Relaxed structures from a DFT study of an O vacancy holding one H in amorphous Ga-Zn oxide (Ga:Zn = 1:5)

They can include metastable forms and reference structures, such as a clean host or a free molecule. Learned potentials proposed many of the starting structures, and made any amorphous part.

A periodic cell (Ga12HO77Zn60, charge +1), relaxed in r2SCAN:
150
Lattice="12.3414 0 0 0 12.3414 0 0 0 12.3414" pbc="T T T"
Zn 6.322 2.565 0.333
Zn 3.144 10.22 0.28
Ga 0.249 11.658 0.315
O 0.91 3.827 0.525
Zn 2.837 2.828 0.552
Zn 6.389 10.874 0.605
O 4.84 3.759 0.662
O 4.495 11.539 0.719
Zn 11.924 8.294 0.82
O 8.078 2.162 0.9
Ga 1.569 5.492 1.028
Zn 8.679 8.181 0.98
O 9.61 12.007 1.116
Zn 9.203 3.766 1.337
O 6.857 9.033 1.32
O 2.854 8.699 1.412
O 0.056 0.694 1.496
O 0.185 6.6 1.455
Ga 6.27 7.261 1.465
O 0.076 10.161 1.47
O 7.896 6.45 1.655
Ga 8.313 0.675 2.013
O 10.24 8.634 1.958
Zn 0.291 2.714 2.068
Zn 4.504 4.921 2.142
Zn 10.475 10.576 2.123
O 6.978 11.795 2.203
O 2.4 2.327 2.303
O 10.959 3.709 2.436
O 2.616 5.295 2.562
Zn 11.525 5.557 2.733
O 5.026 6.841 2.747
Zn 1.561 9.713 2.683
Zn 4.448 11.745 2.693
Zn 1.634 0.637 2.827
Zn 3.948 8.477 3.044
Zn 11.093 0.608 3.154
O 8.221 3.886 3.233
Zn 7.019 10.052 3.18
Zn 8.248 5.826 3.443
O 2.401 11.366 3.374
O 5.041 10.011 3.524
O 9.164 1.222 3.584
O 4.699 1.003 3.663
Zn 3.695 2.605 3.771
O 5.028 4.083 3.807
Ga 10.004 8.187 3.792
O 0.23 1.559 3.895
O 10.127 6.317 3.928
O 10.432 11.312 3.934
Zn 9.817 3.055 3.964
O 8.331 8.875 4.068
O 2.283 8.623 4.163
Zn 6.746 3.371 4.345
Ga 2.266 5.198 4.396
O 0.482 5.752 4.487
Zn 5.242 5.952 4.571
O 11.44 8.729 4.775
Zn 0.677 7.686 4.865
O 7.073 5.929 4.978
O 2.399 3.482 5.12
Zn 8.829 12.223 5.084
Zn 5.668 0.541 5.208
O 7.007 11.287 5.189
Zn 0.467 2.787 5.285
Zn 2.423 11.327 5.303
O 10.887 3.348 5.526
O 3.537 6.135 5.478
Zn 5.207 10.336 5.472
Zn 11.294 10.546 5.477
Zn 10.998 5.368 5.551
O 6.342 2.25 5.839
Zn 8.033 9.675 5.805
Zn 3.236 8.134 5.873
O 4.049 11.793 6.24
O 4.993 8.648 6.288
O 0.725 11.091 6.293
Ga 7.639 6.395 6.633
O 9.639 10.585 6.592
O 1.505 7.925 6.702
O 8.771 0.994 6.75
O 9.323 5.736 6.808
Zn 10.296 2.168 6.983
O 0.957 2.271 7.113
Zn 2.78 3.157 7.067
O 7.89 8.209 7.129
Zn 0.547 0.358 7.393
Ga 7.187 1.77 7.398
O 11.97 5.32 7.368
Zn 4.217 5.771 7.427
Zn 0.608 9.474 7.504
Zn 1.28 6.277 7.632
O 6.158 5.925 7.728
Zn 9.613 8.944 7.824
Zn 5.898 8.17 7.873
Zn 4.378 0.266 8.046
O 11.091 0.65 8.065
O 2.634 4.886 8.089
O 6.298 0.374 8.214
Ga 10.292 5.248 8.236
Zn 9.42 11.918 8.205
Zn 0.051 3.548 8.261
O 11.412 8.575 8.348
O 3.699 2.117 8.433
O 10.391 3.441 8.53
O 7.56 3.036 8.688
O 3.959 7.383 8.684
O 1.516 9.914 9.138
Zn 6.484 4.542 9.216
O 1.195 0.479 9.311
O 9.35 10.199 9.346
H 4.437 7.075 9.466
O 1.178 6.861 9.602
Zn 2.488 8.353 9.616
Zn 2.076 2.16 9.705
O 6.311 8.627 9.669
Zn 9.16 2.5 9.754
O 10.482 6.199 9.79
Ga 11.815 7.502 9.8
O 3.952 11.642 9.809
Zn 11.672 0.913 9.915
O 8.831 0.572 9.983
Zn 4.741 2.824 10.003
O 0.798 3.651 10.04
Ga 2.103 11.378 10.002
Zn 6.928 0.287 10.071
Zn 2.036 5.148 10.123
Zn 5.069 10.041 10.297
O 7.641 5.47 10.45
Zn 7.933 9.543 10.395
Zn 10.925 10.055 10.396
Zn 6.713 7.124 10.798
O 5.848 1.549 11.106
O 10.704 2.138 11.084
O 3.603 9.02 11.079
O 6.698 10.908 11.068
O 3.215 2.051 11.243
Ga 9.226 6.014 11.191
O 11.435 11.698 11.211
O 11.625 8.53 11.29
Zn 4.804 4.927 11.416
O 8.583 7.817 11.43
Zn 4.263 0.425 11.569
Zn 11.702 3.707 11.61
Zn 9.74 0.481 11.736
O 1.888 11.475 11.844
O 2.753 5.771 11.906
O 10.059 4.789 12.243
O 5.397 6.728 12.216
Zn 3.555 7.527 12.325

A periodic cell (Ga12HO77Zn60, charge +1), relaxed in HSE06:
150
Lattice="12.3414 0 0 0 12.3414 0 0 0 12.3414" pbc="T T T"
Zn 6.315 2.561 0.329
Zn 3.149 10.219 0.267
Ga 0.247 11.644 0.309
Zn 2.836 2.844 0.543
O 0.909 3.834 0.524
Zn 6.38 10.865 0.61
O 4.834 3.76 0.667
O 4.493 11.537 0.721
Zn 11.914 8.291 0.815
O 8.069 2.173 0.915
Ga 1.562 5.494 1.034
Zn 8.668 8.168 0.994
O 9.63 12.024 1.125
Zn 9.206 3.769 1.333
O 6.853 9.027 1.328
O 2.859 8.712 1.418
O 0.059 0.684 1.481
O 0.186 6.601 1.461
Ga 6.266 7.263 1.477
O 0.077 10.156 1.468
O 7.883 6.45 1.668
Ga 8.321 0.681 2.008
O 10.236 8.633 1.957
Zn 0.293 2.712 2.058
Zn 4.493 4.923 2.146
Zn 10.478 10.572 2.125
O 7 11.794 2.189
O 2.403 2.319 2.29
O 10.96 3.716 2.428
O 2.604 5.287 2.568
Zn 11.527 5.563 2.743
O 5.017 6.845 2.745
Zn 1.571 9.721 2.682
Zn 4.441 11.746 2.697
Zn 1.619 0.639 2.811
Zn 3.949 8.489 3.048
Zn 11.087 0.609 3.129
O 8.223 3.888 3.249
Zn 7.018 10.062 3.184
O 2.394 11.377 3.375
Zn 8.253 5.822 3.453
O 5.043 10.019 3.532
O 9.166 1.224 3.578
O 4.706 1.007 3.656
Zn 3.692 2.605 3.755
O 5.026 4.086 3.806
Ga 10.011 8.19 3.789
O 0.217 1.573 3.873
O 10.129 6.324 3.934
O 10.439 11.321 3.929
Zn 9.825 3.055 3.955
O 8.346 8.885 4.061
O 2.288 8.633 4.173
Zn 6.737 3.366 4.34
Ga 2.267 5.193 4.401
O 0.49 5.756 4.497
Zn 5.241 5.952 4.56
O 11.443 8.73 4.769
Zn 0.683 7.693 4.869
O 7.068 5.955 4.976
O 2.396 3.479 5.114
Zn 8.823 12.233 5.077
Zn 5.655 0.546 5.21
O 7.009 11.284 5.188
Zn 0.464 2.778 5.279
Zn 2.417 11.332 5.302
O 10.884 3.348 5.527
O 3.539 6.127 5.48
Zn 5.212 10.336 5.479
Zn 11.294 10.548 5.465
Zn 10.996 5.363 5.556
O 6.353 2.243 5.84
Zn 8.05 9.676 5.796
Zn 3.236 8.12 5.875
O 4.05 11.799 6.23
O 4.979 8.664 6.31
O 0.723 11.093 6.299
Ga 7.646 6.404 6.622
O 9.646 10.584 6.59
O 8.771 0.995 6.749
O 1.503 7.921 6.708
O 9.314 5.725 6.815
Zn 10.288 2.174 6.988
O 0.944 2.272 7.109
Zn 2.766 3.155 7.066
O 7.9 8.21 7.12
Zn 0.536 0.359 7.405
Ga 7.189 1.762 7.398
O 11.962 5.327 7.374
Zn 4.215 5.778 7.437
Zn 0.624 9.472 7.511
Zn 1.278 6.273 7.637
O 6.166 5.936 7.716
Zn 9.616 8.963 7.828
Zn 5.916 8.157 7.868
Zn 4.382 0.262 8.044
O 11.085 0.654 8.071
O 2.632 4.882 8.084
O 6.301 0.373 8.215
Ga 10.289 5.244 8.233
Zn 9.418 11.921 8.204
Zn 0.052 3.556 8.261
O 3.693 2.11 8.424
O 11.415 8.602 8.379
O 10.392 3.445 8.534
O 7.561 3.026 8.683
O 3.953 7.377 8.69
O 1.528 9.913 9.142
Zn 6.52 4.557 9.188
O 1.196 0.471 9.313
O 9.341 10.203 9.352
H 4.451 7.099 9.463
O 1.169 6.856 9.604
Zn 2.484 8.346 9.622
Zn 2.08 2.148 9.704
O 6.311 8.616 9.668
Zn 9.165 2.49 9.753
O 10.467 6.207 9.776
Ga 11.81 7.494 9.801
O 3.949 11.633 9.806
Zn 11.672 0.898 9.918
O 8.829 0.571 9.992
Zn 4.735 2.801 10.001
O 0.806 3.647 10.035
Ga 2.106 11.375 10.002
Zn 6.929 0.28 10.074
Zn 2.033 5.149 10.127
Zn 5.07 10.03 10.293
Zn 7.928 9.54 10.395
Zn 10.944 10.043 10.368
O 7.635 5.469 10.466
Zn 6.717 7.127 10.819
O 5.847 1.542 11.11
O 10.713 2.132 11.083
O 3.606 9.009 11.079
O 6.69 10.899 11.07
O 3.21 2.038 11.246
Ga 9.223 6.017 11.184
O 11.437 11.682 11.207
O 11.618 8.515 11.287
Zn 4.811 4.935 11.432
O 8.584 7.812 11.44
Zn 4.264 0.417 11.563
Zn 11.703 3.706 11.603
Zn 9.758 0.477 11.735
O 1.881 11.461 11.837
O 2.74 5.779 11.918
O 10.057 4.794 12.23
O 5.397 6.735 12.23
Zn 3.554 7.528 12.337

A periodic cell (Ga12HO77Zn60, charge +1), relaxed in r2SCAN:
150
Lattice="12.3414 0 0 0 12.3414 0 0 0 12.3414" pbc="T T T"
Zn 6.263 2.584 0.306
Zn 3.104 10.173 0.3
Ga 0.251 11.691 0.31
O 4.745 3.765 0.619
O 0.901 3.85 0.554
Zn 2.779 2.945 0.694
Zn 6.368 10.885 0.654
O 4.474 11.491 0.735
Zn 11.89 8.311 0.82
O 8.017 2.213 0.887
Ga 1.546 5.539 1.041
Zn 8.665 8.191 0.97
O 9.602 12.053 1.1
O 6.869 9.066 1.336
Zn 9.159 3.836 1.358
O 0.041 10.187 1.443
O 0.037 0.727 1.492
O 0.16 6.63 1.472
Ga 6.25 7.308 1.488
O 2.835 8.663 1.462
O 7.872 6.481 1.67
O 10.216 8.657 1.95
Ga 8.306 0.731 1.992
Zn 0.265 2.737 2.119
Zn 4.503 4.974 2.145
Zn 10.447 10.596 2.095
O 6.984 11.847 2.235
O 2.352 2.347 2.406
O 10.956 3.741 2.448
O 2.6 5.311 2.56
Zn 1.52 9.713 2.637
Zn 4.304 11.74 2.7
Zn 11.53 5.581 2.772
O 5.008 6.899 2.777
Zn 1.578 0.656 2.91
Zn 11.058 0.617 3.111
O 8.25 3.946 3.207
Zn 3.92 8.53 3.15
Zn 7.015 10.063 3.185
O 2.359 11.371 3.307
Zn 8.258 5.889 3.452
O 5.045 10.073 3.494
O 9.15 1.239 3.585
O 4.66 1.001 3.653
Zn 3.716 2.636 3.821
O 4.988 4.157 3.819
Ga 10.011 8.211 3.785
O 0.158 1.563 3.929
O 10.428 11.313 3.92
Zn 9.808 3.072 3.968
O 10.124 6.344 3.952
O 8.319 8.86 4.064
O 2.288 8.877 4.301
Zn 6.753 3.639 4.396
Ga 2.269 5.223 4.408
O 0.483 5.8 4.49
Zn 5.207 6.122 4.641
O 11.472 8.751 4.713
Zn 6.082 0.594 4.751
Zn 0.74 7.742 4.869
O 7.057 5.817 4.999
O 2.369 3.499 5.133
Zn 8.926 12.165 5.092
Zn 2.322 10.85 5.223
O 7.051 11.302 5.165
Zn 0.456 2.791 5.306
O 10.871 3.36 5.541
O 3.481 6.165 5.494
Zn 5.174 10.361 5.455
Zn 11.28 10.525 5.476
Zn 11.01 5.387 5.568
O 6.478 2.245 5.696
Zn 7.985 9.619 5.808
O 5.228 8.527 6.011
Zn 3.332 8.098 6.248
O 0.648 11.05 6.324
O 3.808 11.394 6.351
Ga 7.633 6.398 6.641
O 9.607 10.582 6.572
O 1.423 7.936 6.703
O 8.787 0.962 6.785
O 9.324 5.739 6.81
Zn 10.322 2.164 6.987
O 0.94 2.279 7.144
Zn 2.76 3.188 7.054
O 7.917 8.193 7.143
Ga 7.197 1.75 7.293
Zn 0.574 0.344 7.377
O 11.968 5.301 7.398
Zn 4.201 5.813 7.613
Zn 1.286 6.281 7.637
Zn 0.59 9.477 7.557
O 6.16 5.927 7.718
Zn 5.792 8.157 7.841
Zn 9.585 8.954 7.849
Zn 4.25 0.074 7.9
O 11.113 0.664 8.078
O 2.619 4.865 8.139
O 3.856 7.644 8.214
Zn 9.464 11.912 8.215
O 6.132 0.573 8.296
Zn 0.015 3.544 8.304
Ga 10.28 5.277 8.253
O 3.703 2.042 8.351
O 11.374 8.64 8.44
O 10.299 3.457 8.535
O 7.314 2.993 8.715
O 1.456 9.842 9.235
O 1.245 0.477 9.313
Zn 5.395 2.344 9.321
Zn 6.375 4.686 9.273
O 9.323 10.248 9.361
Zn 2.63 8.307 9.509
Zn 2.167 2.167 9.616
O 1.209 6.859 9.607
O 6.319 8.614 9.63
Zn 9.108 2.522 9.752
O 10.543 6.192 9.814
Ga 11.864 7.514 9.832
O 3.937 11.59 9.792
Zn 11.732 0.951 9.917
O 8.786 0.617 9.981
Ga 2.08 11.326 10.011
Zn 6.941 0.173 10.111
O 0.83 3.581 10.059
Zn 2.007 5.14 10.146
Zn 5.058 9.959 10.291
Zn 10.978 10.059 10.324
O 7.721 5.495 10.359
Zn 7.933 9.498 10.396
Zn 6.663 7.089 10.761
O 5.766 1.507 11.094
O 10.704 2.147 11.065
O 3.581 8.998 11.093
O 6.672 10.863 11.097
H 3.961 2.478 11.182
Ga 9.252 6.048 11.185
O 11.454 11.712 11.183
Zn 4.792 4.947 11.347
O 11.58 8.533 11.307
O 3.139 1.994 11.374
O 8.557 7.818 11.429
Zn 4.265 0.274 11.535
Zn 9.767 0.486 11.707
Zn 11.686 3.697 11.653
O 2.734 5.762 11.92
O 1.907 11.5 11.859
O 5.405 6.74 12.248
O 10.047 4.803 12.251
Zn 3.555 7.511 12.329

A periodic cell (Ga12HO77Zn60, charge +1), relaxed in HSE06:
150
Lattice="12.3414 0 0 0 12.3414 0 0 0 12.3414" pbc="T T T"
Zn 6.259 2.581 0.304
Zn 3.112 10.171 0.286
Ga 0.252 11.678 0.307
O 4.743 3.767 0.623
O 0.901 3.857 0.553
Zn 2.777 2.955 0.687
Zn 6.36 10.877 0.655
O 4.472 11.491 0.735
Zn 11.879 8.307 0.811
O 8.013 2.217 0.896
Ga 1.54 5.541 1.045
Zn 8.65 8.183 0.983
O 9.62 12.066 1.11
O 6.859 9.061 1.341
Zn 9.163 3.836 1.354
O 0.043 10.18 1.437
O 0.042 0.717 1.479
O 0.162 6.632 1.475
Ga 6.241 7.31 1.5
O 2.84 8.675 1.465
O 7.856 6.486 1.682
O 10.211 8.658 1.946
Ga 8.314 0.732 1.989
Zn 0.269 2.735 2.109
Zn 4.494 4.976 2.149
Zn 10.454 10.592 2.098
O 7.003 11.845 2.219
O 2.359 2.341 2.393
O 10.958 3.746 2.439
O 2.59 5.304 2.561
Zn 1.529 9.721 2.635
Zn 4.298 11.739 2.705
Zn 11.531 5.586 2.778
O 4.999 6.903 2.781
Zn 1.567 0.66 2.895
Zn 11.054 0.62 3.095
O 8.254 3.946 3.212
Zn 3.916 8.539 3.156
Zn 7.011 10.073 3.186
O 2.351 11.38 3.306
Zn 8.262 5.883 3.455
O 5.045 10.079 3.499
O 9.149 1.238 3.582
O 4.664 0.999 3.652
Zn 3.716 2.634 3.809
O 4.989 4.156 3.816
Ga 10.014 8.213 3.779
O 0.148 1.578 3.906
O 10.436 11.321 3.915
Zn 9.817 3.07 3.956
O 10.123 6.351 3.952
O 8.331 8.871 4.056
O 2.286 8.886 4.306
Zn 6.755 3.648 4.403
Ga 2.267 5.219 4.408
O 0.487 5.802 4.494
Zn 5.201 6.109 4.633
O 11.471 8.749 4.706
Zn 6.08 0.606 4.757
Zn 0.744 7.748 4.876
O 7.053 5.82 4.999
O 2.367 3.497 5.126
Zn 8.925 12.164 5.09
Zn 2.317 10.861 5.223
O 7.049 11.307 5.164
Zn 0.453 2.785 5.3
O 10.869 3.36 5.54
O 3.477 6.158 5.488
Zn 5.17 10.361 5.459
Zn 11.28 10.523 5.465
Zn 11.008 5.382 5.569
O 6.491 2.248 5.702
Zn 7.991 9.62 5.799
O 5.229 8.537 6.027
Zn 3.34 8.078 6.254
O 0.642 11.051 6.328
O 3.807 11.406 6.345
Ga 7.641 6.409 6.627
O 9.607 10.588 6.565
O 1.428 7.933 6.707
O 8.786 0.966 6.787
O 9.318 5.73 6.812
Zn 10.314 2.171 6.991
Zn 2.751 3.184 7.049
O 0.931 2.278 7.138
O 7.93 8.193 7.131
Ga 7.198 1.744 7.296
Zn 0.566 0.343 7.387
O 11.966 5.303 7.401
Zn 1.288 6.278 7.637
Zn 0.601 9.473 7.559
Zn 4.205 5.813 7.651
O 6.173 5.938 7.709
Zn 5.797 8.143 7.846
Zn 9.589 8.973 7.844
Zn 4.254 0.077 7.9
O 11.109 0.669 8.085
O 2.618 4.858 8.136
Ga 10.282 5.273 8.245
O 3.854 7.64 8.223
Zn 9.464 11.916 8.213
O 6.136 0.571 8.296
O 3.704 2.041 8.345
Zn 0.022 3.55 8.302
O 11.376 8.649 8.446
O 10.302 3.46 8.538
O 7.31 2.983 8.714
Zn 6.427 4.698 9.243
O 1.462 9.845 9.234
O 1.249 0.472 9.316
Zn 5.392 2.343 9.322
O 9.323 10.251 9.362
Zn 2.62 8.303 9.513
Zn 2.177 2.159 9.621
O 1.195 6.854 9.604
O 6.325 8.61 9.633
Zn 9.12 2.512 9.755
O 10.517 6.203 9.796
Ga 11.853 7.508 9.823
O 3.934 11.583 9.791
Zn 11.736 0.938 9.921
O 8.784 0.617 9.994
Ga 2.082 11.324 10.01
Zn 6.939 0.178 10.116
O 0.837 3.576 10.054
Zn 1.999 5.142 10.148
Zn 5.06 9.951 10.291
Zn 10.986 10.05 10.314
O 7.698 5.486 10.42
Zn 7.93 9.501 10.392
Zn 6.664 7.101 10.789
O 5.757 1.507 11.096
O 10.714 2.144 11.065
O 3.584 8.99 11.09
O 6.668 10.864 11.096
H 3.973 2.45 11.196
Ga 9.249 6.053 11.182
O 11.457 11.7 11.183
O 11.576 8.519 11.298
O 3.143 1.986 11.379
Zn 4.789 4.945 11.352
O 8.561 7.821 11.436
Zn 4.262 0.264 11.531
Zn 11.684 3.7 11.65
Zn 9.784 0.486 11.71
O 2.716 5.774 11.926
O 1.901 11.486 11.853
O 10.049 4.813 12.243
O 5.397 6.743 12.264
Zn 3.552 7.512 12.338

A periodic cell (Ga12HO77Zn60, charge +1), relaxed in r2SCAN:
150
Lattice="12.3414 0 0 0 12.3414 0 0 0 12.3414" pbc="T T T"
Zn 3.449 7.607 0.029
Zn 6.445 2.566 0.208
Zn 3.162 10.265 0.302
Ga 0.221 11.661 0.31
Zn 2.525 2.599 0.585
O 0.81 3.821 0.574
Zn 6.383 10.92 0.647
O 4.51 11.596 0.698
O 5.129 3.787 0.801
Zn 11.879 8.293 0.819
O 8.165 2.139 0.861
Zn 8.651 8.157 0.921
Ga 1.532 5.451 1.064
O 9.591 11.956 1.096
O 6.865 9.076 1.333
Zn 9.17 3.789 1.36
O 0.178 6.609 1.432
O 0.018 10.159 1.45
O 0.028 0.715 1.48
Ga 6.223 7.334 1.506
O 2.857 8.754 1.484
O 7.83 6.469 1.647
Ga 8.346 0.683 2
O 10.193 8.571 1.954
Zn 10.423 10.516 2.101
Zn 0.197 2.745 2.165
Zn 4.586 4.889 2.293
O 6.978 11.856 2.261
O 2.315 2.37 2.393
O 10.911 3.78 2.47
O 2.665 5.303 2.51
Zn 1.508 9.746 2.638
Zn 11.474 5.623 2.709
Zn 4.309 11.739 2.678
O 5.003 6.904 2.803
Zn 1.565 0.664 2.907
Zn 11.065 0.562 3.074
O 8.226 3.918 3.224
Zn 3.915 8.534 3.188
Zn 7.008 10.055 3.179
O 2.365 11.392 3.296
Zn 8.243 5.86 3.413
O 5.045 10.08 3.524
O 4.633 1 3.644
O 9.188 1.221 3.581
Zn 3.68 2.612 3.848
Ga 9.983 8.186 3.807
O 0.124 1.563 3.908
O 10.437 11.277 3.9
Zn 9.792 3.06 3.999
O 4.967 4.138 3.981
O 10.106 6.309 4.022
O 8.306 8.861 4.057
Ga 2.27 5.215 4.348
O 2.272 8.909 4.297
Zn 6.756 3.615 4.439
O 0.508 5.847 4.381
Zn 6.092 0.567 4.679
Zn 5.181 6.125 4.692
O 11.444 8.739 4.721
Zn 0.738 7.774 4.847
O 7.051 5.89 4.957
O 2.324 3.509 5.067
Zn 8.972 12.181 5.097
Zn 2.347 10.872 5.219
O 7.072 11.306 5.168
Zn 0.504 2.723 5.321
Zn 11.226 5.322 5.447
O 3.408 6.232 5.417
O 10.903 3.363 5.545
Zn 5.2 10.364 5.495
Zn 11.332 10.54 5.455
O 6.553 2.165 5.664
Zn 8.046 9.689 5.794
O 5.139 8.55 6.118
Zn 3.26 8.08 6.265
O 0.674 11.088 6.314
O 3.817 11.404 6.354
Ga 7.564 6.546 6.575
O 9.675 10.627 6.56
O 1.357 7.99 6.699
O 8.874 0.965 6.772
H 4.497 4.041 6.947
Zn 10.416 2.16 7.027
Zn 2.954 3.212 7.037
O 8.104 8.221 7.039
O 1.058 2.287 7.128
Ga 7.232 1.63 7.258
O 8.716 5.315 7.308
O 11.837 5.45 7.314
Zn 0.652 0.371 7.414
Zn 4.085 5.566 7.461
Zn 0.607 9.554 7.588
O 6.11 6.094 7.7
Zn 1.229 6.395 7.706
Zn 9.669 8.993 7.819
Zn 4.245 0.048 7.927
Zn 5.544 8.044 7.932
O 11.178 0.649 8.1
O 6.193 0.433 8.247
Zn 0.241 3.671 8.242
O 2.238 4.796 8.214
Ga 10.248 5.208 8.227
O 3.669 7.343 8.238
Zn 9.525 11.904 8.212
O 3.744 1.976 8.419
O 11.411 8.732 8.527
O 10.431 3.414 8.578
Zn 7.205 4.764 8.617
O 7.3 2.862 8.705
O 1.58 9.884 9.193
O 1.284 0.5 9.345
Zn 5.442 2.181 9.305
O 9.269 10.219 9.339
Zn 2.59 8.269 9.532
O 6.217 8.592 9.619
Zn 2.24 2.182 9.728
Zn 9.202 2.431 9.728
O 1.077 6.888 9.708
O 10.375 6.209 9.77
O 8.839 0.551 9.946
Zn 11.79 0.987 9.943
Ga 11.718 7.506 9.892
O 3.983 11.641 9.854
Ga 2.131 11.361 10.045
Zn 7.006 0.066 10.072
O 0.721 3.527 10.132
Zn 1.819 5.129 10.18
Zn 7.898 9.409 10.343
Zn 5.045 10.014 10.329
Zn 10.932 10.082 10.308
O 7.457 5.35 10.455
Zn 6.533 7.043 10.712
O 5.963 1.483 11.049
O 10.684 2.092 11.112
Ga 9.081 5.96 11.144
O 3.545 9.028 11.084
O 6.714 10.8 11.107
O 11.454 11.699 11.172
O 3.253 2.145 11.346
O 8.42 7.731 11.395
O 11.402 8.53 11.352
Zn 4.291 0.522 11.555
Zn 11.618 3.692 11.621
Zn 9.76 0.442 11.719
O 2.693 5.777 11.901
O 1.881 11.498 11.885
Zn 4.506 5.055 11.985
O 9.966 4.778 12.208
O 5.308 6.828 12.254

A periodic cell (Ga12HO77Zn60, charge +1), relaxed in HSE06:
150
Lattice="12.3414 0 0 0 12.3414 0 0 0 12.3414" pbc="T T T"
Zn 3.454 7.613 0.033
Zn 6.433 2.564 0.211
Zn 3.162 10.263 0.288
Ga 0.222 11.651 0.308
Zn 2.487 2.606 0.567
O 0.806 3.832 0.573
Zn 6.373 10.909 0.648
O 4.505 11.591 0.7
O 5.131 3.808 0.789
Zn 11.871 8.291 0.813
O 8.151 2.146 0.876
Zn 8.638 8.15 0.938
Ga 1.535 5.456 1.066
O 9.614 11.978 1.113
O 6.858 9.071 1.339
Zn 9.167 3.791 1.362
O 0.184 6.609 1.431
O 0.021 10.155 1.446
O 0.036 0.71 1.467
Ga 6.219 7.336 1.518
O 2.86 8.762 1.482
O 7.819 6.474 1.666
Ga 8.349 0.688 2.002
O 10.192 8.574 1.951
Zn 10.431 10.514 2.107
Zn 0.198 2.746 2.163
O 6.993 11.853 2.244
Zn 4.579 4.886 2.293
O 2.317 2.362 2.381
O 10.913 3.785 2.464
O 2.657 5.293 2.512
Zn 1.518 9.753 2.637
Zn 11.477 5.629 2.712
Zn 4.306 11.739 2.684
O 4.995 6.904 2.801
Zn 1.551 0.665 2.895
Zn 11.056 0.567 3.056
O 8.231 3.923 3.236
Zn 3.911 8.541 3.188
Zn 7.005 10.067 3.183
O 2.357 11.399 3.297
Zn 8.248 5.858 3.428
O 5.045 10.081 3.527
O 9.185 1.223 3.581
O 4.634 0.994 3.652
Zn 3.68 2.609 3.832
Ga 9.99 8.189 3.802
O 0.113 1.57 3.893
O 10.443 11.287 3.897
Zn 9.8 3.059 3.991
O 4.969 4.133 3.972
O 10.111 6.318 4.021
O 8.321 8.872 4.046
Ga 2.27 5.208 4.349
O 2.272 8.913 4.3
Zn 6.756 3.622 4.45
O 0.513 5.846 4.385
Zn 6.083 0.575 4.7
Zn 5.18 6.113 4.681
O 11.448 8.741 4.71
Zn 0.742 7.777 4.854
O 7.05 5.891 4.968
O 2.322 3.504 5.061
Zn 8.967 12.183 5.098
Zn 2.34 10.882 5.22
O 7.069 11.304 5.165
Zn 0.504 2.714 5.313
Zn 11.235 5.319 5.448
O 3.407 6.222 5.412
Zn 11.328 10.54 5.445
O 10.905 3.365 5.545
Zn 5.194 10.355 5.497
O 6.566 2.166 5.671
Zn 8.054 9.682 5.784
O 5.139 8.552 6.131
Zn 3.266 8.06 6.27
O 0.667 11.085 6.319
O 3.819 11.411 6.346
Ga 7.564 6.544 6.581
O 9.672 10.632 6.554
O 1.361 7.981 6.702
O 8.871 0.972 6.778
H 4.515 4.032 6.945
Zn 10.41 2.166 7.031
Zn 2.952 3.208 7.032
O 8.119 8.213 7.026
O 1.042 2.282 7.122
Ga 7.234 1.636 7.265
O 8.721 5.324 7.318
O 11.834 5.446 7.321
Zn 0.639 0.369 7.42
Zn 4.086 5.561 7.464
Zn 0.613 9.544 7.588
O 6.115 6.091 7.701
Zn 1.23 6.388 7.71
Zn 9.669 9.01 7.816
Zn 4.253 0.046 7.923
Zn 5.539 8.027 7.94
O 11.17 0.651 8.105
O 6.198 0.437 8.248
Zn 0.249 3.672 8.24
O 2.243 4.791 8.217
Ga 10.25 5.205 8.231
O 3.666 7.338 8.244
Zn 9.519 11.909 8.21
O 3.743 1.972 8.412
O 11.409 8.729 8.525
O 10.425 3.416 8.582
Zn 7.219 4.77 8.623
O 7.287 2.866 8.704
O 1.583 9.885 9.189
O 1.281 0.491 9.344
Zn 5.439 2.174 9.301
O 9.274 10.222 9.342
Zn 2.583 8.269 9.532
O 6.223 8.594 9.617
Zn 2.243 2.168 9.724
Zn 9.211 2.423 9.736
O 1.071 6.885 9.706
O 10.376 6.208 9.769
O 3.978 11.633 9.848
Zn 11.787 0.971 9.944
Ga 11.716 7.505 9.883
O 8.836 0.553 9.96
Ga 2.131 11.357 10.041
Zn 7.003 0.078 10.082
O 0.726 3.53 10.129
Zn 1.812 5.133 10.179
Zn 7.895 9.418 10.34
Zn 5.048 10.011 10.328
Zn 10.936 10.073 10.307
O 7.461 5.363 10.455
Zn 6.55 7.06 10.73
O 5.952 1.486 11.051
O 10.693 2.089 11.113
Ga 9.084 5.966 11.139
O 3.549 9.022 11.08
O 6.711 10.803 11.107
O 11.454 11.69 11.175
O 3.24 2.125 11.348
O 11.413 8.522 11.343
O 8.432 7.734 11.402
Zn 4.286 0.513 11.55
Zn 11.614 3.696 11.613
Zn 9.775 0.443 11.725
O 2.696 5.779 11.906
O 1.873 11.483 11.875
Zn 4.518 5.078 11.977
O 9.957 4.781 12.201
O 5.315 6.84 12.261
